Relaxed point defects in ThY2Cu4 (Immm)

Each is one defect in a periodic cell, named by the atoms that it adds and removes. Nearby atoms may have rearranged, and its site needn't be the most stable one. Unless it was free, the lattice is the bulk crystal's, which may come from another functional.

One interstitial H atom (Cu8HTh2Y4), relaxed in r2SCAN with the lattice free:
15
Lattice="-3.646 0 -4.1826 -7.2875 0 -0.0038 1.8162 9.5186 -10.451" pbc="T T T"
Th -5.522 9.385 -12.548
Th -1.878 9.427 -12.546
Y -9.156 5.913 -10.46
Y -5.528 5.913 -10.457
Cu -3.699 8.228 -10.456
Cu -0.055 8.235 -10.454
Cu -3.707 6.85 -8.353
Cu -0.045 6.85 -8.377
Cu -9.442 2.555 -6.278
Cu -5.238 2.555 -6.277
H -7.34 4.698 -6.277
Y -0.05 3.499 -4.404
Cu -9.161 1.195 -4.188
Cu -5.517 1.196 -4.186
Y -3.696 3.499 -3.965
